Relaxed structures: In0.1875Ga0.8125P/Al0.0625Ga0.9375As on GaAs(110)

Each layer is strained to the substrate's lattice, and an alloy is one quasirandom cell.

A superlattice of the two layers (Al2As32Ga56In6P32), relaxed in r2SCAN:
128
Lattice="7.9917 0 0 0 11.302 0 0 0 31.412" pbc="T T T"
P 1.998 4.051 1.004
P 5.994 4.051 1.004
In 0 5.589 1.006
In 3.996 5.588 1
P 2.092 9.798 1.01
P 5.899 9.798 1.01
In 0 11.237 1.002
Ga 3.996 11.232 1.037
P 0 1.449 3.026
P 3.996 1.369 2.954
Ga 2.011 2.751 2.975
Ga 5.981 2.751 2.975
P 0 7.129 3.013
P 3.996 7.104 3.025
Ga 2.014 8.454 2.974
Ga 5.978 8.454 2.974
P 2.01 4.242 4.85
P 5.981 4.242 4.85
Ga 0 5.628 4.857
Ga 3.996 5.615 4.856
P 1.997 9.915 4.851
P 5.995 9.915 4.851
Ga 0 11.269 4.855
Ga 3.996 11.258 4.858
P 0 1.445 6.688
Ga 2.011 2.753 6.726
Ga 5.981 2.753 6.726
P 0 7.126 6.703
P 3.996 7.1 6.691
Ga 2.015 8.458 6.731
Ga 5.977 8.458 6.731
P 3.996 1.364 6.766
P 1.998 4.039 8.705
P 5.994 4.039 8.705
In 0 5.595 8.724
In 3.996 5.595 8.729
P 2.093 9.788 8.704
P 5.899 9.788 8.704
In 0 11.245 8.726
Ga 3.996 11.247 8.707
P 3.996 1.356 10.649
Ga 2.012 2.747 10.677
Ga 5.98 2.747 10.678
P 0 7.139 10.738
Ga 2.016 8.468 10.682
Ga 5.976 8.468 10.682
P 0 1.44 10.769
P 3.996 7.109 10.765
P 2.005 4.249 12.534
P 5.987 4.249 12.534
Ga 0 5.624 12.573
Ga 3.996 5.618 12.6
P 1.997 9.91 12.568
P 5.994 9.91 12.568
Ga 0 11.271 12.613
Ga 3.996 11.264 12.572
P 3.996 1.439 14.439
Ga 1.999 2.796 14.419
Ga 5.993 2.796 14.419
Ga 1.999 8.429 14.429
Ga 5.993 8.429 14.429
P 0 1.445 14.474
P 0 7.072 14.459
P 3.996 7.077 14.47
Al 0 0.049 16.381
Ga 3.996 0.044 16.361
As 1.999 4.265 16.391
As 5.992 4.265 16.391
Ga 0 5.694 16.381
Ga 3.996 5.697 16.387
As 1.994 9.916 16.388
As 5.997 9.916 16.388
As 0 1.444 18.39
As 3.996 1.441 18.383
Ga 1.999 2.862 18.399
Ga 5.993 2.862 18.399
As 0 7.097 18.389
As 3.996 7.096 18.394
Ga 2 8.515 18.397
Ga 5.992 8.515 18.397
Ga 0 0.037 20.388
Ga 3.996 0.034 20.388
As 1.999 4.272 20.398
As 5.992 4.272 20.398
Ga 0 5.685 20.389
Ga 3.996 5.685 20.389
As 1.997 9.924 20.398
As 5.994 9.924 20.398
As 0 1.446 22.384
As 3.996 1.443 22.393
Ga 1.999 2.858 22.396
Ga 5.993 2.858 22.396
As 0 7.099 22.386
As 3.996 7.098 22.381
Ga 2 8.511 22.397
Ga 5.992 8.511 22.397
Al 0 0.034 24.375
Ga 3.996 0.032 24.398
As 1.999 4.271 24.397
As 5.993 4.271 24.397
Ga 0 5.682 24.379
Ga 3.996 5.683 24.372
As 1.995 9.922 24.4
As 5.996 9.922 24.4
As 0 1.455 26.358
As 3.996 1.455 26.396
Ga 1.997 2.867 26.407
Ga 5.994 2.867 26.407
As 0 7.085 26.379
As 3.996 7.093 26.363
Ga 1.998 8.501 26.398
Ga 5.994 8.501 26.398
Ga 0 0.033 28.336
Ga 3.996 5.681 28.348
Ga 3.996 0.03 28.383
As 2.005 4.265 28.424
As 5.987 4.265 28.424
Ga 0 5.685 28.384
As 1.998 9.928 28.391
As 5.994 9.928 28.391
As 0 1.453 30.3
As 3.996 7.12 30.304
As 0 7.156 30.336
As 3.996 1.364 30.429
Ga 2.017 2.815 30.416
Ga 5.975 2.815 30.416
Ga 2.018 8.541 30.413
Ga 5.973 8.541 30.413
